Relaxed surfaces of Ho2TeS2 (P-3m1)

Miller indices refer to the conventional cell with roughly a = 4.4 Å, c = 7.5 Å. A slab's termination, or an adsorbate's site, needn't be the most stable one. Unless it was free, the lattice is the bulk crystal's, which may come from another functional.

A (0001) slab (4 Ho, 4 S and 2 Te atoms), relaxed in r2SCAN:
10
Lattice="4.4459 0 0 -2.2229 3.8503 0 0 0 28.5369" pbc="T T F"
S 0 2.567 7.541
Ho 2.223 1.283 8.44
Te 0 0 10.457
Ho 0 2.567 12.509
S 2.223 1.283 13.247
S 0 2.567 15.29
Ho 2.223 1.283 16.028
Te 0 0 18.08
Ho 0 2.567 20.096
S 2.223 1.283 20.996

A (01-11) slab (10 Ho, 10 S and 5 Te atoms), relaxed in r2SCAN:
25
Lattice="4.4459 0 0 -2.2229 8.5384 0 0 0 31.1541" pbc="T T F"
S 2.223 4.664 7.569
Ho 0 5.846 8.508
Te 0 0.022 8.618
Ho 2.223 2.336 9.034
S 0 3.542 9.842
S 0 6.589 11.06
Ho 2.223 7.863 11.839
Te 2.223 1.719 12.162
Ho 0 4.148 12.42
S 2.223 5.396 13.175
S 2.223 8.359 14.507
Ho 2.223 1.033 15.358
Te 0 3.472 15.577
Ho 2.223 5.911 15.796
S 0 7.124 16.648
S 2.223 1.549 17.979
Ho 0 2.797 18.734
Te 2.223 5.225 18.992
Ho 0 7.621 19.315
S 0 0.356 20.094
S 0 3.403 21.312
Ho 2.223 4.609 22.12
Te 0 6.923 22.536
Ho 0 1.099 22.646
S 2.223 2.281 23.585

A (01-12) slab (12 Ho, 12 S and 6 Te atoms), relaxed in r2SCAN:
30
Lattice="4.4459 0 0 0 10.8341 0 0 0 29.9895" pbc="T T F"
S 0 3.613 7.77
S 0 7.148 8.14
Ho 2.223 2.184 8.169
Te 0 10.81 8.226
Ho 2.223 8.409 8.849
Ho 0 5.183 9.926
S 2.223 6.454 10.696
Te 2.223 2.817 10.999
S 2.223 9.761 11.13
Ho 0 0.342 11.475
Ho 2.223 7.759 13.098
S 0 9.215 13.436
Te 0 5.46 13.658
S 0 1.684 13.792
Ho 2.223 3.145 14.254
Ho 0 10.538 15.736
S 2.223 1.165 16.197
Te 2.223 8.224 16.331
S 2.223 4.468 16.553
Ho 0 5.924 16.892
Ho 2.223 2.507 18.514
S 0 3.922 18.86
Te 0 0.032 18.99
S 0 7.229 19.294
Ho 2.223 8.5 20.063
Ho 0 5.274 21.141
Ho 0 0.665 21.821
Te 2.223 2.873 21.764
S 2.223 6.535 21.85
S 2.223 10.07 22.22

A (01-13) slab (12 Ho, 12 S and 6 Te atoms), relaxed in r2SCAN with the first 14 atoms held:
30
Lattice="4.4459 0 0 -2.2229 13.8384 0 0 0 27.9495" pbc="T T F"
S 0 13.374 11.708
Ho 0 1.014 11.798
Ho 2.223 8.627 11.911
S 0 10.105 12.001
Te 0 6.428 12.915
S 0 2.75 13.828
Ho 2.223 4.228 13.918
Ho 0 11.841 14.031
S 2.223 13.319 14.121
Te 2.223 9.641 15.035
S 2.223 5.963 15.948
Ho 0 7.441 16.039
Ho 0 1.217 16.152
S 2.223 2.695 16.242
S 0 3.905 7.737
Ho 2.223 2.439 8.191
Te 0 0.244 8.636
S 2.223 10.272 9.514
S 2.223 6.877 9.787
Ho 0 11.6 9.763
Ho 0 5.476 9.909
Te 2.223 3.293 10.954
Te 0 12.776 16.995
Ho 2.223 10.593 18.041
Ho 2.223 4.469 18.187
S 0 9.192 18.162
S 0 5.797 18.435
Te 0 1.986 19.313
Ho 0 13.63 19.758
S 2.223 12.164 20.213
